Relaxed structures: Fm-3m BaO(100) on Fd-3m Ge(110)

3 cells of BaO(100) on 2 of Ge(110), with [011] along [1-10]; the film is strained by +2.6% and −3.3% in the plane and +0.4% along its normal. The learned potential PET-MAD placed the film on the substrate, for up to three pairs of terminations. DFT then relaxed up to 6 Å on each side of the interface, with the rest of the substrate held and the rest of the film rigid, and the same atoms of each slab alone.

The interface (21 Ba, 44 Ge, 4 H and 21 O atoms), relaxed in r2SCAN+rVV10:
90
Lattice="4.0008 0 0 0 11.316 0 0 0 56" pbc="T T F"
H 0.011 1.942 7.598
H 2.002 5.136 7.594
H 0.011 7.6 7.598
H 2.002 10.794 7.594
Ge 0.004 2.852 8.839
Ge 2.004 4.229 8.839
Ge 0.004 8.509 8.839
Ge 2.004 9.887 8.839
Ge 2.004 0.001 10.811
Ge 0.004 1.418 10.81
Ge 2.004 5.659 10.811
Ge 0.004 7.076 10.81
Ge 0.002 2.829 12.813
Ge 2.003 4.246 12.813
Ge 0.002 8.487 12.813
Ge 2.003 9.904 12.813
Ge 2 0 14.814
Ge 0 1.414 14.814
Ge 2 5.658 14.814
Ge 0 7.073 14.814
Ge 0 2.829 16.814
Ge 2 4.244 16.814
Ge 0 8.487 16.814
Ge 2 9.902 16.814
Ge 2 0 18.815
Ge 0 1.414 18.815
Ge 2 5.658 18.815
Ge 0 7.073 18.815
Ge 0 2.829 20.815
Ge 2 4.244 20.815
Ge 0 8.487 20.815
Ge 2 9.902 20.815
Ge 2 0 22.815
Ge 0 1.414 22.815
Ge 2 5.658 22.815
Ge 0 7.073 22.815
Ge 3.998 8.505 24.759
Ge 2.014 9.898 24.789
Ge 3.991 2.811 24.903
Ge 1.956 4.281 24.863
Ge 1.778 5.833 26.794
Ge 3.73 7.293 26.85
Ge 0.181 1.147 26.883
Ge 2.217 11.021 26.961
Ge 0.068 3.19 28.131
Ge 2.94 9.064 28.529
Ge 2.05 4.426 28.83
Ge 0.887 8.16 29.795
O 0.98 8.646 31.609
Ba 2.912 10.571 31.657
Ba 2.88 2.826 31.821
Ba 2.867 6.347 31.759
O 0.902 0.984 31.997
O 0.844 4.728 32.138
O 2.892 10.325 34.406
O 2.879 2.806 34.542
O 2.881 6.651 34.485
Ba 0.889 8.486 34.452
Ba 0.886 0.929 34.57
Ba 0.879 4.697 34.637
O 0.882 0.942 37.33
Ba 2.883 2.828 37.33
O 0.882 4.714 37.33
Ba 2.883 6.6 37.33
O 0.882 8.486 37.33
Ba 2.883 10.372 37.33
Ba 0.882 0.942 40.098
O 2.883 2.828 40.098
Ba 0.882 4.714 40.098
O 2.883 6.6 40.098
Ba 0.882 8.486 40.098
O 2.883 10.372 40.098
O 0.882 0.942 42.866
Ba 2.883 2.828 42.866
O 0.882 4.714 42.866
Ba 2.883 6.6 42.866
O 0.882 8.486 42.866
Ba 2.883 10.372 42.866
Ba 0.884 0.948 45.65
O 2.876 2.835 45.712
Ba 0.884 4.72 45.65
O 2.876 6.607 45.712
Ba 0.884 8.492 45.65
O 2.876 10.379 45.712
O 0.878 0.936 48.242
O 0.878 4.708 48.242
O 0.878 8.48 48.242
Ba 2.882 2.828 48.385
Ba 2.882 6.6 48.385
Ba 2.882 10.372 48.385

The strained slab of Fm-3m BaO(100) alone (21 Ba and 21 O atoms), relaxed in r2SCAN+rVV10:
42
Lattice="4.0008 0 0 0 11.316 0 0 0 30.24" pbc="T T F"
Ba 2.821 2.838 6.84
Ba 2.821 6.61 6.84
Ba 2.821 10.382 6.84
O 0.819 0.951 6.981
O 0.819 4.723 6.981
O 0.819 8.495 6.981
O 2.821 2.84 9.49
O 2.821 6.612 9.49
O 2.821 10.384 9.49
Ba 0.821 0.952 9.573
Ba 0.821 4.724 9.573
Ba 0.821 8.496 9.573
O 0.821 0.952 12.351
Ba 2.822 2.838 12.351
O 0.821 4.724 12.351
Ba 2.822 6.61 12.351
O 0.821 8.496 12.351
Ba 2.822 10.382 12.351
Ba 0.821 0.952 15.12
O 2.822 2.838 15.12
Ba 0.821 4.724 15.12
O 2.822 6.61 15.12
Ba 0.821 8.496 15.12
O 2.822 10.382 15.12
O 0.821 0.952 17.888
Ba 2.822 2.838 17.888
O 0.821 4.724 17.888
Ba 2.822 6.61 17.888
O 0.821 8.496 17.888
Ba 2.822 10.382 17.888
Ba 0.823 0.957 20.672
O 2.815 2.845 20.734
Ba 0.823 4.729 20.672
O 2.815 6.617 20.734
Ba 0.823 8.501 20.672
O 2.815 10.389 20.734
O 0.817 0.946 23.263
O 0.817 4.718 23.263
O 0.817 8.49 23.263
Ba 2.821 2.837 23.406
Ba 2.821 6.609 23.406
Ba 2.821 10.381 23.406
